Relaxed crystal structures

CaNiGa2 (Cmcm), relaxed in PBE:
{"group": "Cmcm", "cell": {"a": 4.045, "b": 10.412, "c": 6.991}, "sites": [["Ca", "4c", 0, 0.0569, 0.25], ["Ni", "4c", 0, 0.7812, 0.25], ["Ga", "8f", 0, 0.3387, 0.0564]]}

CaNiSi2 (Cmcm), relaxed in PBE:
{"group": "Cmcm", "cell": {"a": 4.102, "b": 16.912, "c": 3.912}, "sites": [["Ca", "4c", 0, 0.1074, 0.25], ["Ni", "4c", 0, 0.3227, 0.25], ["Si", "4c", 0, 0.4591, 0.25], ["Si", "4c", 0, 0.751, 0.25]]}

Ca3Ni4Ga4 (I-43m), relaxed in PBE:
{"group": "I-43m", "cell": {"a": 7.406}, "sites": [["Ca", "6b", 0, 0.5, 0.5], ["Ni", "8c", 0.1225, 0.1225, 0.1225], ["Ga", "8c", 0.8048, 0.8048, 0.8048]]}

CaZrNi2Sb2 (I-42d), relaxed in PBE:
{"group": "I-42d", "cell": {"a": 6.258, "c": 12.541}, "sites": [["Ca", "4a", 0, 0, 0], ["Zr", "4b", 0, 0, 0.5], ["Ni", "8d", 0.2759, 0.25, 0.125], ["Sb", "8c", 0, 0, 0.2493]]}

CaZrNi2Sb2 (P-4m2), relaxed in PBE:
{"group": "P-4m2", "cell": {"a": 4.436, "c": 6.239}, "sites": [["Ca", "1a", 0, 0, 0], ["Zr", "1c", 0.5, 0.5, 0.5], ["Ni", "2g", 0, 0.5, 0.2747], ["Sb", "1b", 0.5, 0.5, 0], ["Sb", "1d", 0, 0, 0.5]]}

CaTiNi2Sb2 (P-4m2), relaxed in PBE:
{"group": "P-4m2", "cell": {"a": 4.363, "c": 6.146}, "sites": [["Ca", "1a", 0, 0, 0], ["Ti", "1c", 0.5, 0.5, 0.5], ["Ni", "2g", 0, 0.5, 0.2813], ["Sb", "1b", 0.5, 0.5, 0], ["Sb", "1d", 0, 0, 0.5]]}

Ca2Zr3Ni5Sb5 (Imm2), relaxed in PBE:
{"group": "Imm2", "cell": {"a": 4.407, "b": 22.075, "c": 6.227}, "sites": [["Zr", "2a", 0, 0, 0], ["Zr", "4d", 0, 0.2, 0.0069], ["Ca", "4d", 0, 0.3997, 0.0003], ["Ni", "4d", 0, 0.1002, 0.2261], ["Ni", "4d", 0, 0.2956, 0.2667], ["Ni", "2b", 0, 0.5, 0.2741], ["Sb", "2a", 0, 0, 0.4993], ["Sb", "4d", 0, 0.2, 0.5092], ["Sb", "4d", 0, 0.3991, 0.499]]}

Ca2Zr3Ni5Sb5 (I-4m2), relaxed in PBE:
{"group": "I-4m2", "cell": {"a": 4.415, "c": 31.103}, "sites": [["Zr", "2a", 0, 0, 0], ["Zr", "4e", 0, 0, 0.2], ["Ca", "4e", 0, 0, 0.3992], ["Ni", "4f", 0, 0.5, 0.0456], ["Ni", "4f", 0, 0.5, 0.6559], ["Ni", "2c", 0, 0.5, 0.25], ["Sb", "2b", 0, 0, 0.5], ["Sb", "4e", 0, 0, 0.1002], ["Sb", "4e", 0, 0, 0.2985]]}

CaZrNi2Sb2 (P-4m2), relaxed in PBE:
{"group": "P-4m2", "cell": {"a": 4.443, "c": 12.497}, "sites": [["Ni", "1a", 0, 0, 0], ["Ni", "2f", 0.5, 0.5, 0.23], ["Ni", "1d", 0, 0, 0.5], ["Zr", "2g", 0, 0.5, 0.1251], ["Ca", "2g", 0, 0.5, 0.6256], ["Sb", "2g", 0, 0.5, 0.88], ["Sb", "2g", 0, 0.5, 0.37]]}

Ca2NbNi3Sb3 (Imm2), relaxed in PBE:
{"group": "Imm2", "cell": {"a": 4.391, "b": 13.461, "c": 6.28}, "sites": [["Nb", "2a", 0, 0, 0], ["Ca", "4d", 0, 0.3303, 0.0011], ["Ni", "2b", 0, 0.5, 0.2793], ["Ni", "4d", 0, 0.1462, 0.2261], ["Sb", "2a", 0, 0, 0.5095], ["Sb", "4d", 0, 0.3379, 0.4985]]}

CaNiGe (Pnma), relaxed in PBE:
{"group": "Pnma", "cell": {"a": 7.089, "b": 4.337, "c": 7.125}, "sites": [["Ca", "4c", -0.0107, 0.25, 0.6905], ["Ni", "4c", 0.1726, 0.25, 0.0835], ["Ge", "4c", 0.3151, 0.25, 0.4076]]}

CaNi2Al3 (P6/mmm), relaxed in PBE:
{"group": "P6/mmm", "cell": {"a": 5.388, "c": 3.93}, "sites": [["Ca", "1a", 0, 0, 0], ["Ni", "2c", "1/3", "2/3", 0], ["Al", "3g", 0.5, 0, 0.5]]}

CaNiAl3Si (Cmcm), relaxed in PBE:
{"group": "Cmcm", "cell": {"a": 4.052, "b": 15.112, "c": 6.724}, "sites": [["Ca", "4c", 0, 0.1185, 0.25], ["Ni", "4c", 0, 0.7785, 0.25], ["Si", "4c", 0, 0.9262, 0.25], ["Al", "4b", 0, 0.5, 0], ["Al", "8f", 0, 0.3134, 0.0518]]}
